Relaxed structures from a DFT study of interstitial H in amorphous InGaZnO4 (cooled at 270 K/ps)

They can include metastable forms and reference structures, such as a clean host or a free molecule. Learned potentials proposed many of the starting structures, and made any amorphous part.

A periodic cell (24 Ga, 1 H, 24 In, 96 O and 24 Zn atoms, charge -1), relaxed in HSE06:
169
Lattice="12.8664 0 0 0 12.8664 0 0 0 12.8664" pbc="T T T"
In 0.956 0.549 0.028
O 0.581 6.336 0.008
Zn 2.367 5.608 0.112
O 3.963 6.646 0.13
O 6.717 6.847 0.33
O 9.746 6.686 0.576
Zn 9.649 10.659 0.664
O 11.677 4.359 0.891
Zn 8.924 3.051 1.029
Zn 8.052 8.103 0.992
Ga 3.219 9.023 1.016
Zn 10.595 0.515 1.173
O 5 1.167 1.186
O 8.228 11.812 1.196
Zn 3.735 12.59 1.204
O 3.949 10.73 1.269
In 3.484 2.68 1.419
Ga 0.2 3.251 1.43
O 5.166 4.007 1.379
O 12.409 1.433 1.493
O 1.956 4.178 1.466
In 0.103 10.06 1.517
O 7.794 1.628 1.69
O 2.229 0.981 1.768
Ga 10.609 5.623 1.809
Zn 5.07 6.402 1.903
O 1.641 8.721 1.95
O 10.94 9.912 2.124
Zn 6.124 2.306 2.263
O 9.212 4.478 2.347
O 4.344 8.311 2.306
O 8.138 8.729 2.743
Zn 7.918 12.719 2.874
O 10.15 0.141 3.023
O 11.133 6.782 3.138
In 4.97 10.239 3.097
O 0.36 11.603 3.061
In 0.72 0.9 3.258
Ga 2.13 4.633 3.319
O 3.674 5.806 3.266
O 6.64 6.307 3.259
O 0.471 3.288 3.399
Ga 7.781 4.855 3.436
Zn 11.267 11.493 3.357
O 6.059 11.933 3.472
O 3.374 3.176 3.726
O 6.542 3.457 3.696
In 2.559 7.78 3.732
In 10.041 8.608 3.68
O 1.153 6.125 3.75
Zn 4.881 4.553 4.13
Ga 7.095 7.939 4.125
O 3.239 10.153 4.354
Ga 12.43 6.77 4.526
Zn 1.705 11.221 4.528
O 7.983 0.753 4.659
O 5.84 9.152 4.688
O 2.117 0.411 4.819
In 10.033 1.198 4.849
O 0.507 8.463 4.831
O 10.718 10.371 4.814
O 12.198 1.149 4.854
Ga 12.416 3.302 5.08
O 8.627 7.899 5.145
Zn 3.489 1.803 5.154
O 10.529 3.178 5.199
O 8.22 4.881 5.19
Zn 7.021 2.428 5.282
In 6.315 12.251 5.484
O 12.282 5.168 5.622
O 11.129 7.864 5.628
O 3.176 7.689 5.737
O 5.441 1.279 5.751
H 6.388 7.11 5.884
O 5.534 4.524 5.989
Ga 12.047 9.607 5.965
O 0.444 11.28 6.122
In 4.218 9.443 6.155
O 7.757 11.004 6.211
Zn 9.602 11.248 6.184
O 0.892 2.729 6.316
In 0.696 0.597 6.414
Ga 9.394 4.084 6.445
Ga 6.954 5.765 6.408
Zn 1.485 7.821 6.539
Ga 9.625 7.412 6.67
O 9.86 0.338 6.825
O 8.176 2.728 6.869
O 4.86 11.433 6.937
O 3.507 2.487 7.025
O 8.685 5.816 7.321
Ga 4.472 4.143 7.39
Ga 12.228 5.331 7.459
O 0.207 9.089 7.476
O 10.948 10.657 7.458
In 7.3 9.61 7.567
O 5.5 8.76 7.73
In 5.293 1.399 7.84
O 0.734 6.589 7.845
O 2.782 9.934 7.8
Ga 8.674 1.306 7.931
Ga 1.851 3.206 7.862
O 10.674 4.069 7.878
O 9.007 8.58 7.936
Ga 1.062 10.727 7.877
O 2.891 4.771 7.964
O 10.989 6.693 8.012
O 1.908 12.482 8.052
O 6.011 5.918 8.242
Zn 11.146 12.48 8.184
O 7.127 0.412 8.319
O 12.347 1.178 8.261
Ga 3.715 11.604 8.473
O 0.263 4.095 8.592
O 5.499 3.295 8.701
Ga 11.674 2.861 8.907
Ga 5.293 7.461 8.958
In 12.259 7.987 9.036
Zn 9.839 10.132 9.066
O 4.485 0.263 9.29
In 9.611 5.777 9.332
In 1.986 5.943 9.369
O 3.558 7.288 9.45
Zn 1.071 0.608 9.514
O 9.579 1.71 9.49
O 2.064 2.272 9.525
Ga 6.496 4.629 9.464
O 7.821 10.348 9.515
O 8.232 4.282 9.721
In 2.611 9.084 9.833
O 0.83 10.485 9.767
Zn 6.934 12.035 9.794
O 10.649 11.888 9.959
O 11.051 9.145 10.239
O 3.71 10.76 10.177
O 1.03 7.684 10.317
O 5.934 8.039 10.609
O 11.522 3.023 10.729
O 11.323 6.156 10.706
O 8.711 7.043 10.756
Zn 7.74 8.841 10.822
Zn 8.503 2.753 10.895
O 0.002 0.254 11.044
In 10.831 0.836 11.048
O 5.629 5.186 11.008
O 1.792 4.828 11.092
Ga 2.223 3.04 11.169
In 12.177 10.911 11.217
In 4.746 0.814 11.299
O 6.625 1.977 11.445
O 6.275 12.235 11.554
In 12.43 4.707 11.71
In 10.496 7.861 11.841
Zn 2.606 11.088 11.77
Ga 5.408 6.836 11.89
O 3.851 2.741 11.978
O 2.992 0.073 12.143
Ga 0.878 7.962 12.171
O 2.487 8.988 12.163
Zn 8.263 5.88 12.293
In 5.887 3.666 12.387
O 8.883 9.198 12.446
O 9.5 1.505 12.524
O 0.917 2.693 12.47
O 8.032 4.02 12.485
O 12.277 9.002 12.56
O 10.977 11.94 12.743
In 7.505 0.42 12.841
O 0.904 11.283 12.856

A periodic cell (24 Ga, 1 H, 24 In, 96 O and 24 Zn atoms, charge -1), relaxed in r2SCAN:
169
Lattice="12.8664 0 0 0 12.8664 0 0 0 12.8664" pbc="T T T"
O 7.865 4.036 0.049
O 3.938 7.015 0.026
In 7.356 0.319 0.117
Zn 2.572 5.64 0.104
O 6.719 6.908 0.47
O 9.748 6.755 0.733
Zn 9.647 10.659 0.658
Ga 3.376 8.942 0.838
O 11.777 4.519 0.862
Zn 3.469 12.505 0.971
Zn 10.57 0.679 1.066
O 4.872 1.006 1.13
Zn 8.11 8.127 1.176
O 3.943 10.723 1.228
O 4.913 4.362 1.283
O 8.122 11.608 1.266
O 12.363 1.547 1.406
Ga 0.232 3.355 1.395
O 2.007 4.203 1.381
In 3.595 2.692 1.5
In 0.245 10.069 1.456
O 2.162 1.047 1.608
Zn 8.024 3.153 1.784
O 1.781 8.709 1.833
O 7.508 1.361 1.917
Ga 10.633 5.591 1.852
Zn 5.167 6.415 1.895
O 11.023 9.91 2.044
O 4.473 8.338 2.269
O 9.244 4.549 2.475
Zn 5.765 0.915 2.837
O 10.197 0.157 2.887
Zn 8.144 12.514 2.949
O 0.396 11.601 3
O 8.273 8.551 3.067
In 4.871 10.291 3.091
In 0.734 0.914 3.153
Ga 2.22 4.704 3.232
O 11.19 6.757 3.189
O 0.52 3.346 3.321
O 3.773 5.851 3.279
Zn 11.323 11.517 3.28
O 6.606 6.381 3.43
O 6.838 3.582 3.545
O 6.076 11.899 3.529
O 3.408 3.252 3.644
Ga 7.916 5.096 3.603
O 1.24 6.221 3.579
In 2.751 7.791 3.636
In 10.265 8.64 3.634
Zn 5.068 4.5 3.97
Ga 6.978 7.983 4.313
O 3.114 10.08 4.311
Ga 12.561 6.669 4.444
Zn 1.628 11.202 4.558
O 2.124 0.383 4.71
O 8.095 0.604 4.672
O 5.36 1.396 4.654
O 5.706 9.199 4.717
O 10.644 10.48 4.739
In 10.105 1.218 4.76
O 12.237 1.161 4.755
Zn 3.48 1.803 5.018
O 10.56 3.226 4.972
Ga 12.449 3.307 4.978
O 0.085 8.405 5.011
Zn 7.078 2.345 5.08
O 8.505 5.187 5.29
O 12.396 5.178 5.565
In 6.171 12.403 5.62
O 3.041 7.673 5.694
O 10.45 8.029 5.71
O 5.689 4.714 5.929
Zn 9.403 11.382 6.036
O 0.978 2.75 6.145
O 7.522 7.554 6.069
Ga 11.69 9.551 6.12
In 4.11 9.409 6.192
O 0.387 11.293 6.165
In 0.743 0.599 6.34
O 7.595 10.981 6.255
Ga 9.524 4.042 6.385
Ga 7.136 5.768 6.576
Zn 1.385 7.997 6.589
O 9.941 0.349 6.731
O 8.276 2.678 6.731
O 4.612 11.421 6.838
O 3.612 2.489 6.861
Ga 9.541 7.181 7.047
Ga 4.62 4.057 7.262
Ga 12.36 5.228 7.429
O 10.652 10.636 7.355
In 7.334 9.402 7.489
Ga 1.972 3.236 7.646
O 10.945 3.89 7.59
O 8.767 5.512 7.623
O 12.793 9.145 7.616
O 2.521 9.559 7.73
In 5.841 1.372 7.84
O 0.777 6.57 7.824
O 5.401 8.816 7.827
Ga 8.89 1.362 7.92
O 3.051 4.764 7.869
Ga 1.04 10.691 7.875
O 2.002 12.474 7.957
O 12.498 1.075 8.138
O 11.05 6.495 8.094
Zn 11.194 12.425 8.056
O 6.232 5.964 8.296
O 8.932 8.353 8.293
Ga 3.763 11.93 8.401
O 0.45 3.957 8.56
O 5.642 3.338 8.652
O 7.565 0.596 8.922
Ga 11.719 2.773 8.886
Ga 5.463 7.453 9.006
Zn 9.807 10.057 9.043
O 4.407 0.642 9.227
O 10.125 1.747 9.247
In 12.247 7.853 9.16
H 3.117 1.644 9.313
In 2.141 5.97 9.261
Zn 0.929 0.307 9.481
O 2.256 2.159 9.454
Ga 6.64 4.617 9.521
O 7.842 10.25 9.518
In 9.92 5.381 9.638
O 3.779 7.178 9.617
In 2.958 9.055 9.753
O 0.815 10.969 9.796
O 10.625 11.777 9.812
O 8.294 4.047 9.982
O 3.733 10.926 9.958
Zn 7.2 11.925 9.998
O 1.224 7.84 10.19
O 11.042 9.167 10.29
O 11.285 3.814 10.441
O 6.099 8.074 10.638
Zn 7.958 8.669 10.737
O 11.619 6.474 10.783
O 8.861 6.802 10.907
In 10.533 0.597 10.968
O 12.635 0.615 10.968
O 1.998 4.883 11.01
O 5.727 5.244 11.043
Ga 2.272 3.081 11.138
In 12.075 10.859 11.216
In 4.756 0.788 11.314
Zn 8.433 2.814 11.418
Zn 2.31 11.189 11.408
O 6.561 1.963 11.648
O 6.211 12.157 11.591
In 12.619 4.87 11.709
O 2.831 0.119 11.921
Ga 5.501 6.908 11.913
O 3.842 2.71 11.987
In 10.552 7.879 11.965
Ga 1.023 8.034 12.046
O 2.53 9.221 12.012
O 0.807 2.88 12.288
O 9.307 1.387 12.441
In 5.781 3.704 12.452
Zn 8.275 5.843 12.508
O 12.388 9.011 12.542
O 8.884 9.142 12.519
O 10.835 11.975 12.654
In 0.828 0.701 12.752
O 0.82 6.428 12.82
O 0.757 11.425 12.756

A periodic cell (24 Ga, 1 H, 24 In, 96 O and 24 Zn atoms, charge -1), relaxed in HSE06:
169
Lattice="12.8664 0 0 0 12.8664 0 0 0 12.8664" pbc="T T T"
O 3.951 7.004 0.027
In 7.371 0.322 0.109
O 7.847 4.031 0.053
Zn 2.572 5.641 0.096
O 6.725 6.908 0.461
O 9.758 6.746 0.724
Zn 9.659 10.653 0.652
O 11.786 4.527 0.864
Ga 3.357 8.969 0.853
Zn 3.462 12.52 0.979
Zn 10.577 0.659 1.061
O 4.844 1.027 1.16
Zn 8.126 8.111 1.178
O 4.904 4.349 1.272
O 3.937 10.736 1.254
O 8.144 11.625 1.25
O 12.363 1.547 1.393
Ga 0.232 3.352 1.391
O 2.004 4.204 1.383
In 0.239 10.081 1.448
In 3.584 2.698 1.506
O 2.139 1.064 1.605
Zn 7.992 3.164 1.795
O 1.768 8.732 1.848
O 7.502 1.356 1.902
Ga 10.632 5.589 1.853
Zn 5.163 6.425 1.887
O 11.035 9.902 2.054
O 4.452 8.349 2.268
O 9.239 4.56 2.479
Zn 5.772 0.894 2.841
O 10.213 0.15 2.893
Zn 8.155 12.523 2.94
O 0.398 11.607 2.991
In 0.721 0.916 3.147
O 8.289 8.531 3.075
In 4.862 10.293 3.108
Ga 2.227 4.712 3.222
O 11.194 6.756 3.188
O 0.51 3.344 3.314
O 3.775 5.858 3.271
Zn 11.33 11.501 3.298
O 6.613 6.379 3.43
O 6.076 11.886 3.549
O 3.404 3.264 3.639
O 6.844 3.586 3.551
Ga 7.919 5.095 3.616
O 1.252 6.225 3.587
In 2.761 7.789 3.633
In 10.272 8.631 3.639
Zn 5.069 4.51 3.979
Ga 6.983 7.977 4.316
O 3.121 10.095 4.324
Ga 12.566 6.658 4.438
Zn 1.633 11.223 4.556
O 2.111 0.4 4.699
O 8.113 0.608 4.664
O 12.238 1.155 4.749
O 5.359 1.389 4.653
O 5.698 9.18 4.704
O 10.642 10.458 4.745
In 10.114 1.214 4.761
Zn 3.484 1.808 5.013
O 10.565 3.213 4.98
Ga 12.45 3.306 4.973
O 0.06 8.383 5.036
Zn 7.081 2.327 5.079
O 8.501 5.175 5.302
O 12.402 5.176 5.564
In 6.166 12.407 5.637
O 3.035 7.693 5.679
O 10.425 8.02 5.716
O 5.68 4.725 5.94
Zn 9.394 11.374 6.038
O 0.967 2.744 6.142
O 7.517 7.545 6.069
Ga 11.658 9.517 6.137
In 4.114 9.408 6.191
O 0.398 11.317 6.175
In 0.744 0.603 6.333
O 7.584 10.974 6.262
Ga 9.523 4.033 6.387
Ga 7.133 5.766 6.582
Zn 1.379 8.002 6.59
O 9.937 0.343 6.726
O 8.286 2.67 6.738
O 4.611 11.407 6.845
O 3.595 2.507 6.852
Ga 9.528 7.176 7.059
Ga 4.621 4.046 7.268
Ga 12.357 5.234 7.427
O 10.639 10.628 7.354
In 7.333 9.405 7.496
Ga 1.969 3.246 7.631
O 10.943 3.9 7.585
O 8.766 5.513 7.627
O 12.781 9.155 7.626
O 2.51 9.55 7.724
O 0.777 6.57 7.835
O 5.413 8.803 7.813
In 5.866 1.354 7.858
Ga 8.9 1.359 7.923
O 3.057 4.759 7.886
Ga 1.043 10.696 7.868
Zn 11.19 12.421 8.046
O 2.009 12.475 7.957
O 12.502 1.072 8.125
O 11.049 6.498 8.105
O 6.232 5.96 8.303
O 8.918 8.357 8.29
Ga 3.762 11.935 8.399
O 0.446 3.953 8.535
O 5.662 3.331 8.637
O 7.589 0.603 8.944
Ga 11.723 2.78 8.872
Ga 5.458 7.449 9
Zn 9.811 10.058 9.05
O 4.422 0.633 9.237
O 10.146 1.742 9.242
In 12.249 7.852 9.163
H 3.109 1.657 9.316
In 2.146 5.975 9.256
Zn 0.921 0.31 9.472
O 2.255 2.165 9.455
Ga 6.644 4.612 9.519
O 7.845 10.25 9.522
In 9.925 5.381 9.639
O 3.768 7.195 9.596
In 2.941 9.057 9.741
O 0.809 10.984 9.792
O 10.651 11.78 9.814
O 3.717 10.912 9.945
O 8.297 4.06 9.997
Zn 7.195 11.921 10.002
O 1.222 7.853 10.187
O 11.049 9.163 10.291
O 11.3 3.839 10.42
O 6.101 8.052 10.63
Zn 7.956 8.66 10.739
O 11.632 6.482 10.79
O 8.88 6.794 10.907
In 10.557 0.595 10.959
O 12.646 0.647 10.972
O 1.983 4.883 10.989
O 5.731 5.234 11.043
Ga 2.267 3.086 11.132
In 12.079 10.85 11.211
In 4.753 0.794 11.317
Zn 8.415 2.81 11.426
Zn 2.31 11.189 11.407
O 6.212 12.179 11.598
O 6.545 1.965 11.667
In 12.618 4.877 11.71
O 2.841 0.112 11.931
Ga 5.505 6.9 11.913
O 3.836 2.711 11.974
In 10.555 7.872 11.959
Ga 1.018 8.039 12.04
O 2.528 9.216 12.021
O 0.811 2.892 12.29
O 9.31 1.365 12.41
In 5.767 3.704 12.449
Zn 8.277 5.836 12.507
O 12.388 9.015 12.539
O 8.899 9.13 12.521
O 10.847 11.966 12.638
In 0.832 0.706 12.749
O 0.829 6.431 12.803
O 0.75 11.431 12.752

A periodic cell (24 Ga, 24 In, 96 O and 24 Zn atoms), relaxed in r2SCAN:
168
Lattice="12.8664 0 0 0 12.8664 0 0 0 12.8664" pbc="T T T"
O 0.722 6.411 -0.001
Zn 2.503 5.665 0.091
O 3.919 7.005 0.051
O 6.695 6.958 0.46
Zn 9.668 10.693 0.627
O 9.735 6.79 0.702
Ga 3.324 8.889 0.839
O 11.758 4.494 0.888
Zn 3.473 12.497 0.923
Zn 10.695 0.733 1.003
O 4.892 1.014 0.966
Zn 8.1 8.166 1.151
O 3.911 10.698 1.177
O 8.129 11.682 1.232
O 5.018 4.336 1.288
O 12.446 1.574 1.435
Ga 0.273 3.383 1.393
O 2.055 4.202 1.401
In 3.654 2.708 1.462
In 0.256 10.097 1.463
O 2.235 1.059 1.612
Zn 8.016 3.236 1.709
O 7.574 1.418 1.772
Ga 10.613 5.617 1.82
Zn 5.148 6.399 1.884
O 1.742 8.7 1.875
O 11.025 9.982 2.04
O 4.408 8.316 2.303
Zn 5.935 0.715 2.503
O 9.211 4.59 2.462
Zn 8.384 12.665 2.807
O 10.329 0.251 2.861
O 8.282 8.598 3.038
O 0.456 11.655 3.018
In 4.73 10.306 3.067
In 0.84 0.96 3.186
O 11.177 6.774 3.165
Ga 2.245 4.642 3.269
O 3.766 5.804 3.301
Zn 11.394 11.559 3.283
O 0.615 3.359 3.362
O 6.591 6.419 3.422
O 6.826 3.549 3.548
Ga 7.881 5.115 3.592
O 1.249 6.176 3.602
In 10.278 8.673 3.607
O 5.609 12.116 3.583
O 3.539 3.151 3.668
In 2.714 7.758 3.656
Zn 5.085 4.515 3.989
Ga 6.976 8.053 4.274
O 3.057 10.084 4.347
Ga 12.548 6.645 4.409
O 8.117 0.553 4.559
Zn 1.627 11.266 4.612
O 5.731 9.331 4.653
O 10.735 10.497 4.724
O 2.218 0.44 4.772
O 12.322 1.238 4.783
In 10.179 1.257 4.755
Zn 7.184 2.324 5.006
O 10.601 3.259 4.985
Ga 12.513 3.319 5.024
O 0.078 8.382 4.976
Zn 3.605 1.805 5.13
O 8.478 5.223 5.271
In 6.304 12.207 5.547
O 12.388 5.188 5.574
O 5.599 1.336 5.67
O 3.05 7.709 5.723
O 10.432 8.069 5.69
O 5.643 4.827 5.915
O 7.507 7.621 6.03
Zn 9.507 11.368 6.021
Ga 11.706 9.522 6.113
O 7.721 10.85 6.081
In 4.12 9.465 6.17
O 0.41 11.424 6.211
O 1.038 2.806 6.251
In 0.813 0.679 6.401
Ga 9.508 4.094 6.352
Zn 1.362 7.963 6.53
O 8.294 2.696 6.626
Ga 7.104 5.85 6.554
O 9.976 0.347 6.668
O 4.755 11.482 6.851
O 3.673 2.569 6.962
Ga 9.509 7.247 7.032
Ga 4.583 4.272 7.292
Ga 12.332 5.284 7.434
O 10.72 10.632 7.367
In 7.334 9.433 7.486
O 10.858 3.974 7.626
O 8.71 5.595 7.601
O 0.042 9.17 7.554
Ga 8.816 1.342 7.788
In 5.471 1.544 7.795
Ga 1.957 3.251 7.839
O 0.748 6.626 7.816
O 5.404 8.857 7.765
O 2.675 9.87 7.759
O 2.979 4.833 7.893
Ga 1.042 10.781 7.901
Zn 11.243 12.454 8.023
O 11.021 6.569 8.062
O 2.024 12.538 8.068
O 7.277 0.45 8.191
O 12.457 1.166 8.176
O 6.139 6.047 8.266
O 8.937 8.426 8.293
Ga 3.75 11.731 8.43
O 5.652 3.455 8.604
O 0.352 4.064 8.608
Ga 11.625 2.818 8.875
Ga 5.369 7.548 8.999
In 12.218 7.926 9.123
Zn 9.767 10.143 9.057
O 4.752 0.285 9.228
O 9.948 1.733 9.198
In 2.061 6.006 9.301
O 7.763 10.391 9.436
Zn 1.092 0.658 9.5
O 2.201 2.282 9.485
Ga 6.637 4.733 9.497
In 9.891 5.46 9.607
O 3.678 7.273 9.559
Zn 6.803 12.042 9.657
In 2.752 9.103 9.788
O 0.901 10.701 9.834
O 10.677 11.808 9.778
O 8.282 4.143 9.936
O 3.769 10.849 10.075
O 1.122 7.782 10.237
O 11.026 9.212 10.269
O 11.18 3.732 10.491
O 6.048 8.133 10.624
Zn 7.88 8.815 10.723
O 11.553 6.448 10.752
In 10.602 0.641 10.906
O 8.807 6.901 10.867
O 12.705 0.494 10.95
O 5.704 5.31 11.02
Ga 2.274 3.128 11.106
O 1.973 4.938 11.061
In 12.131 10.902 11.194
In 4.751 0.844 11.29
Zn 8.535 2.913 11.356
O 6.618 2.025 11.519
Zn 2.339 11.194 11.452
O 6.27 12.23 11.485
In 12.555 4.846 11.698
O 2.837 0.154 11.889
Ga 5.476 6.963 11.908
In 10.506 7.919 11.915
O 3.856 2.766 11.974
Ga 0.927 8.016 12.089
O 2.437 9.178 12.06
O 0.807 2.899 12.297
O 9.39 1.458 12.378
In 5.806 3.734 12.383
Zn 8.245 5.92 12.456
O 8.851 9.207 12.497
O 12.328 9.049 12.553
O 10.845 12.02 12.627
In 7.497 0.36 12.783
In 0.876 0.731 12.751
O 7.89 4.098 12.845
O 0.789 11.451 12.79
